Relaxed surfaces of ScZrN2 (P4/mmm)

Miller indices refer to the conventional cell with roughly a = 3.2 Å, c = 4.5 Å. A slab's termination, or an adsorbate's site, needn't be the most stable one. Unless it was free, the lattice is the bulk crystal's, which may come from another functional.

A (110) slab with O added as an adsorbate (16 N, 1 O, 8 Sc and 8 Zr atoms), relaxed in RPBE with the first 16 atoms held:
33
Lattice="4.5697 4.5823 0 -4.5697 4.5823 0 0 0 21.8735" pbc="T T F"
N -2.285 4.582 6.244
N 2.285 4.582 6.244
Sc 0 0 6.342
N 0 2.291 6.26
Sc 0 4.582 6.342
N 0 6.873 6.26
Zr -2.285 2.291 6.366
Zr 2.285 2.291 6.366
N 0 0 8.51
N -2.285 2.291 8.478
N 2.285 2.291 8.478
N 0 4.582 8.51
Sc 0 2.291 8.57
Zr -2.285 4.582 8.588
Zr 2.285 4.582 8.588
Sc 0 6.873 8.57
Zr -2.285 2.317 10.829
N -2.285 4.582 10.812
Zr -2.285 6.847 10.829
N 0 2.291 10.882
Sc -4.53 4.582 10.876
Sc -0.04 4.582 10.876
N 2.285 4.582 10.91
N 0 6.874 10.882
Zr 2.285 4.583 13.043
Sc 0.001 2.291 13.088
N 2.285 2.33 13.088
N 0.054 4.583 13.09
N 4.516 4.583 13.09
N 2.285 6.835 13.088
Sc -0.001 6.873 13.088
Zr -2.285 4.582 13.601
O -2.285 4.585 15.386

A (110) slab with O added as an adsorbate (16 N, 1 O, 8 Sc and 8 Zr atoms), relaxed in RPBE with the first 16 atoms held:
33
Lattice="4.5697 4.5823 0 -4.5697 4.5823 0 0 0 21.8735" pbc="T T F"
N -2.285 4.582 6.244
N 2.285 4.582 6.244
Sc 0 0 6.342
N 0 2.291 6.26
Sc 0 4.582 6.342
N 0 6.873 6.26
Zr -2.285 2.291 6.366
Zr 2.285 2.291 6.366
N 0 0 8.51
N -2.285 2.291 8.478
N 2.285 2.291 8.478
N 0 4.582 8.51
Sc 0 2.291 8.57
Zr -2.285 4.582 8.588
Zr 2.285 4.582 8.588
Sc 0 6.873 8.57
Zr -2.253 2.326 10.825
N 0.002 2.293 10.845
Zr 2.259 2.271 10.821
Sc -4.548 4.602 10.844
N 0.008 6.864 10.845
N -2.276 4.583 10.928
Sc -0.033 4.556 10.885
N 2.267 4.59 10.877
N 2.369 2.407 12.96
N 4.454 4.504 12.954
Zr 2.281 4.601 12.999
Sc -0.012 6.896 13.027
N -2.27 2.298 13.174
N 0.009 4.588 13.175
Sc 0.154 2.136 13.44
Zr -2.306 4.608 13.362
O -3.253 5.553 14.786

A (110) slab (16 N, 8 Sc and 8 Zr atoms), relaxed in RPBE with the first 16 atoms held:
32
Lattice="4.5697 4.5823 0 -4.5697 4.5823 0 0 0 21.8735" pbc="T T F"
N -2.285 4.582 6.244
N 2.285 4.582 6.244
Sc 0 0 6.342
N 0 2.291 6.26
Sc 0 4.582 6.342
N 0 6.873 6.26
Zr -2.285 2.291 6.366
Zr 2.285 2.291 6.366
N 0 0 8.51
N -2.285 2.291 8.478
N 2.285 2.291 8.478
N 0 4.582 8.51
Sc 0 2.291 8.57
Zr -2.285 4.582 8.588
Zr 2.285 4.582 8.588
Sc 0 6.873 8.57
Sc 0 0 10.808
Zr -2.285 2.291 10.791
Zr 2.285 2.291 10.791
Sc 0 4.582 10.808
N 0 2.291 10.866
N -2.285 4.582 10.898
N 2.285 4.582 10.898
N 0 6.873 10.866
Sc -0.001 2.291 13.032
Zr -2.285 4.582 13.009
Zr 2.285 4.583 13.009
Sc 0.001 6.873 13.032
N 0 0 13.116
N -2.285 2.291 13.13
N 2.285 2.291 13.131
N 0 4.582 13.116

A (110) slab with H2O added as an adsorbate (2 H, 16 N, 1 O, 8 Sc and 8 Zr atoms), relaxed in RPBE with the first 16 atoms held:
35
Lattice="4.5697 4.5823 0 -4.5697 4.5823 0 0 0 21.8735" pbc="T T F"
N -2.285 4.582 6.244
N 2.285 4.582 6.244
Sc 0 0 6.342
N 0 2.291 6.26
Sc 0 4.582 6.342
N 0 6.873 6.26
Zr -2.285 2.291 6.366
Zr 2.285 2.291 6.366
N 0 0 8.51
N -2.285 2.291 8.478
N 2.285 2.291 8.478
N 0 4.582 8.51
Sc 0 2.291 8.57
Zr -2.285 4.582 8.588
Zr 2.285 4.582 8.588
Sc 0 6.873 8.57
Sc 0.001 0.007 10.814
Zr -2.276 2.292 10.795
Zr 2.277 2.291 10.793
Sc -0.001 4.577 10.805
N 0 2.29 10.871
N -2.286 4.582 10.896
N 2.286 4.583 10.893
N 0.001 6.876 10.862
Zr -2.276 4.583 13.003
Zr 2.274 4.577 12.997
Sc 0 6.871 13.026
Sc 0.004 2.315 13.101
N 0 4.585 13.114
N -2.277 6.875 13.108
N 2.278 6.874 13.128
N -0.001 9.147 13.151
H -0.071 0.765 15.026
O -0.01 1.626 15.524
H -0.898 1.767 15.892

A (110) slab with H2O added as an adsorbate (2 H, 16 N, 1 O, 8 Sc and 8 Zr atoms), relaxed in RPBE with the first 16 atoms held:
35
Lattice="4.5697 4.5823 0 -4.5697 4.5823 0 0 0 21.8735" pbc="T T F"
N -2.285 4.582 6.244
N 2.285 4.582 6.244
Sc 0 0 6.342
N 0 2.291 6.26
Sc 0 4.582 6.342
N 0 6.873 6.26
Zr -2.285 2.291 6.366
Zr 2.285 2.291 6.366
N 0 0 8.51
N -2.285 2.291 8.478
N 2.285 2.291 8.478
N 0 4.582 8.51
Sc 0 2.291 8.57
Zr -2.285 4.582 8.588
Zr 2.285 4.582 8.588
Sc 0 6.873 8.57
Zr -2.285 2.299 10.792
Sc -4.563 4.582 10.812
Sc -0.007 4.583 10.802
Zr -2.283 6.866 10.794
N 0.001 2.288 10.863
N -2.283 4.582 10.901
N 2.286 4.582 10.898
N 0 6.877 10.867
Sc -0.004 2.295 13.016
Zr 2.275 4.584 13.004
Sc 0 6.871 13.025
N 2.286 2.295 13.129
Zr -2.256 4.577 13.054
N 0.001 4.582 13.118
N 2.287 6.869 13.111
N 4.553 4.583 13.151
H -3.836 4.654 15.035
O -2.978 4.606 15.543
H -2.843 5.503 15.894
